Relaxed surfaces of Zn3BeS4 (P-43m)

Miller indices refer to the conventional cell with roughly a = 5.2 Å. A slab's termination, or an adsorbate's site, needn't be the most stable one. Unless it was free, the lattice is the bulk crystal's, which may come from another functional.

A (110) slab (3 Be, 12 S and 9 Zn atoms), relaxed in r2SCAN with the first 8 atoms held:
24
Lattice="5.2598 0 0 0 7.4385 0 0 0 23.3456" pbc="T T F"
Be 0 0 10.689
S 4.021 1.752 10.689
Zn 0 3.719 10.689
S 4.021 5.686 10.689
S 1.239 0 12.441
Zn 2.63 1.86 12.549
Zn 2.63 5.579 12.549
S 1.239 3.719 12.656
S 3.991 1.996 6.85
S 3.991 5.442 6.85
Zn 4.925 0 7.351
Be 4.938 3.719 7.413
Zn 2.666 1.858 8.749
S 1.26 3.719 8.735
Zn 2.666 5.581 8.749
S 1.275 0 8.962
S 4.037 1.96 14.41
S 4.037 5.479 14.41
Zn 0.05 0 14.488
Be 5.256 3.719 14.451
Zn 2.291 1.901 15.854
Zn 2.291 5.537 15.854
S 1.052 3.719 16.256
S 1.282 0 16.45

A (100) slab (3 Be, 12 S and 9 Zn atoms), relaxed in r2SCAN:
24
Lattice="5.2598 0 0 0 5.2598 0 0 0 29.7194" pbc="T T F"
Zn 2.63 0 8.015
S 4.212 1.37 8.303
S 1.048 3.889 8.303
Be 0 0 9.605
Zn 2.63 2.63 9.552
S 1.261 1.234 10.842
S 3.999 4.025 10.842
Zn 2.63 0 12.249
Zn 0 2.63 12.212
S 4.028 1.244 13.621
S 1.231 4.015 13.621
Be 0 0 14.86
Zn 2.63 2.63 14.86
S 1.244 1.231 16.098
S 4.015 4.028 16.098
Zn 2.63 0 17.507
Zn 0 2.63 17.47
S 4.025 1.261 18.878
S 1.234 3.999 18.878
Be 0 0 20.114
Zn 2.63 2.63 20.167
S 1.37 1.048 21.416
S 3.889 4.212 21.416
Zn 0 2.63 21.704

A (331) slab (9 Be, 36 S and 27 Zn atoms), relaxed in r2SCAN with the first 24 atoms held:
72
Lattice="7.4385 0 0 3.7192 16.2117 0 0 0 24.0171" pbc="T T F"
S 7.438 16.162 10.59
S 1.967 8.18 10.73
S 5.471 8.18 10.73
S 3.719 16.113 10.799
Zn 1.86 1.28 11.014
Zn 5.579 1.28 11.014
Be 3.719 9.386 11.014
Zn 7.438 9.386 11.014
S 3.719 5.07 11.797
S 5.471 13.299 11.936
S 9.406 13.299 11.936
S 7.438 5.021 12.006
Zn 1.86 6.399 12.22
Zn 5.579 6.399 12.22
Be 3.719 14.505 12.22
Zn 7.438 14.505 12.22
S 3.719 10.19 13.003
S 1.752 2.207 13.143
S 5.686 2.207 13.143
S 7.438 10.14 13.213
Zn 3.719 3.413 13.427
Be 7.438 3.413 13.427
Zn 5.579 11.519 13.427
Zn 9.298 11.519 13.427
S 7.438 0.918 6.913
S 3.719 0.619 7.042
S 5.714 9.053 7.039
S 9.163 9.053 7.039
Zn 1.904 1.688 7.738
Zn 5.534 1.688 7.738
Zn 3.719 9.795 7.727
Be 7.438 9.799 7.799
S 7.438 5.93 8.118
S 5.683 14.12 8.167
S 9.194 14.12 8.167
S 3.719 5.818 8.299
Zn 3.719 15.28 8.317
Zn 1.874 7.157 8.39
Zn 5.565 7.157 8.39
Be 7.438 15.217 8.377
S 7.438 11.066 9.46
S 1.969 3.085 9.565
S 5.469 3.085 9.565
Be 3.719 4.306 9.647
Zn 7.438 4.322 9.63
Zn 5.564 12.431 9.601
Zn 9.313 12.431 9.601
S 3.719 11.021 9.692
S 3.719 15.411 14.238
S 1.771 7.376 14.404
S 5.668 7.376 14.404
S 7.438 15.302 14.475
Zn 1.872 0.497 14.693
Zn 5.567 0.497 14.693
Zn 3.719 8.62 14.687
Be 7.438 8.559 14.673
Zn 1.856 5.411 15.39
Zn 5.583 5.411 15.39
Zn 3.719 13.542 15.386
Be 7.438 13.538 15.388
S 7.438 4.16 15.494
S 5.701 12.509 15.748
S 9.176 12.509 15.748
S 3.719 4.215 15.824
Be 3.719 2.297 16.621
Zn 5.627 10.394 16.592
Zn 9.25 10.394 16.592
Zn 7.438 2.199 16.671
S 7.438 9.124 16.721
S 2.011 1.254 16.937
S 5.427 1.254 16.937
S 3.719 9.326 16.944

A (310) slab (7 Be, 28 S and 21 Zn atoms), relaxed in r2SCAN with the first 26 atoms held:
56
Lattice="5.2598 0 0 0 16.6329 0 0 0 28.078" pbc="T T F"
S 1.239 9.1 11.224
S 4.021 14.873 11.912
Zn 2.63 2.495 11.96
S 4.021 6.749 12.008
Zn 2.63 10.811 11.96
S 1.239 12.523 12.695
Zn 0 0 12.792
Be 0 8.316 12.792
S 1.239 4.11 12.888
Zn 2.63 5.822 13.623
S 4.021 9.884 13.575
Zn 2.63 14.138 13.623
S 4.021 1.759 13.671
S 1.239 7.533 14.359
Be 0 3.327 14.455
Zn 0 11.643 14.455
S 1.239 15.753 14.551
S 4.021 4.894 15.238
Zn 2.63 0.832 15.286
Zn 2.63 9.148 15.286
S 4.021 13.402 15.335
S 1.239 2.543 16.022
Zn 0 6.653 16.118
Be 0 14.97 16.118
S 1.239 10.763 16.214
S 4.021 16.537 16.902
S 0.931 2.523 7.757
Zn 2.521 1.123 7.95
S 4.128 16.565 8.64
Zn 2.209 3.97 8.996
S 1.212 5.913 9.286
Be 5.174 1.6 9.443
S 1.047 14.173 9.455
Zn 2.622 12.764 9.631
S 3.99 3.239 10.209
S 4.217 11.58 10.347
Zn 2.596 15.74 10.28
Zn 2.325 7.301 10.636
S 1.231 0.892 10.998
Zn 0.022 5.033 11.087
Be 5.248 13.284 11.12
Zn 2.637 4.103 16.991
S 3.994 8.374 17.027
Zn 2.609 12.515 16.984
Zn 4.919 1.821 17.469
S 1.371 14.395 17.692
Be 5.228 10 17.775
S 1.19 5.751 17.906
Zn 5.239 12.996 18.446
Zn 2.528 7.544 18.646
S 3.872 11.391 18.67
S 3.902 3.329 18.785
Be 4.824 5.084 19.007
S 1.293 9.378 19.395
Zn 5.148 7.943 20.069
S 3.796 6.316 20.305
